Relaxed structures: Cu(001) on CaO(001) (rock salt structure)

The metal film is strained to fit the substrate, and the learned potential PET-MAD placed it. DFT then relaxed the substrate's upper half and the film's two nearest planes, with the rest of the film rigid.

The substrate's slab alone (20 Ca and 20 O atoms), relaxed in r2SCAN+rVV10:
40
Lattice="3.3798 6.7596 0 -6.7596 3.3798 0 0 0 26.2613" pbc="T T F"
O 0 -0.001 5.522
Ca -1.69 1.689 5.5
O -3.38 3.379 5.522
O 0 3.379 5.522
Ca -5.07 5.069 5.5
Ca -1.69 5.069 5.5
Ca 1.69 5.069 5.5
O -3.38 6.759 5.522
O 0 6.759 5.522
Ca -1.69 8.449 5.5
Ca 0 0 7.859
O -1.69 1.69 7.859
Ca -3.38 3.38 7.859
Ca 0 3.38 7.859
O -5.07 5.07 7.859
O -1.69 5.07 7.859
O 1.69 5.07 7.859
Ca -3.38 6.76 7.859
Ca 0 6.76 7.859
O -1.69 8.45 7.859
O 0 0 10.268
Ca -1.69 1.69 10.257
O -3.38 3.38 10.268
O 0 3.38 10.268
Ca -5.07 5.07 10.257
Ca -1.69 5.07 10.257
Ca 1.69 5.07 10.257
O -3.38 6.76 10.268
O 0 6.76 10.268
Ca -1.69 8.449 10.257
Ca 0 0 12.62
O -1.69 1.69 12.596
Ca -3.38 3.38 12.62
Ca 0 3.38 12.62
O -5.07 5.069 12.596
O -1.69 5.069 12.596
O 1.69 5.069 12.596
Ca -3.38 6.76 12.62
Ca 0 6.76 12.62
O -1.69 8.449 12.596

The strained film alone (36 Cu atoms), relaxed in r2SCAN+rVV10:
36
Lattice="3.3798 6.7596 0 -6.7596 3.3798 0 0 0 26.2613" pbc="T T F"
Cu -0.536 2.02 14.867
Cu -2.789 3.147 14.867
Cu -5.042 4.273 14.867
Cu 0.591 4.273 14.867
Cu -1.663 5.4 14.867
Cu -3.916 6.526 14.867
Cu 1.717 6.526 14.867
Cu -0.536 7.653 14.867
Cu -2.789 8.78 14.867
Cu 0.027 0.331 16.606
Cu -2.226 1.458 16.606
Cu -4.479 2.584 16.606
Cu 1.153 2.584 16.606
Cu -1.1 3.711 16.606
Cu -3.353 4.838 16.606
Cu 2.28 4.838 16.606
Cu 0.027 5.964 16.606
Cu -2.226 7.091 16.606
Cu -0.536 2.023 18.422
Cu -2.79 3.149 18.422
Cu -5.043 4.276 18.422
Cu 0.59 4.276 18.422
Cu -1.663 5.402 18.422
Cu -3.916 6.529 18.422
Cu 1.717 6.529 18.422
Cu -0.537 7.656 18.422
Cu -2.79 8.782 18.422
Cu 0.027 0.333 20.203
Cu -2.226 1.459 20.203
Cu -4.48 2.586 20.203
Cu 1.153 2.586 20.203
Cu -1.1 3.713 20.203
Cu -3.353 4.839 20.203
Cu 2.28 4.839 20.203
Cu 0.027 5.966 20.203
Cu -2.226 7.092 20.203
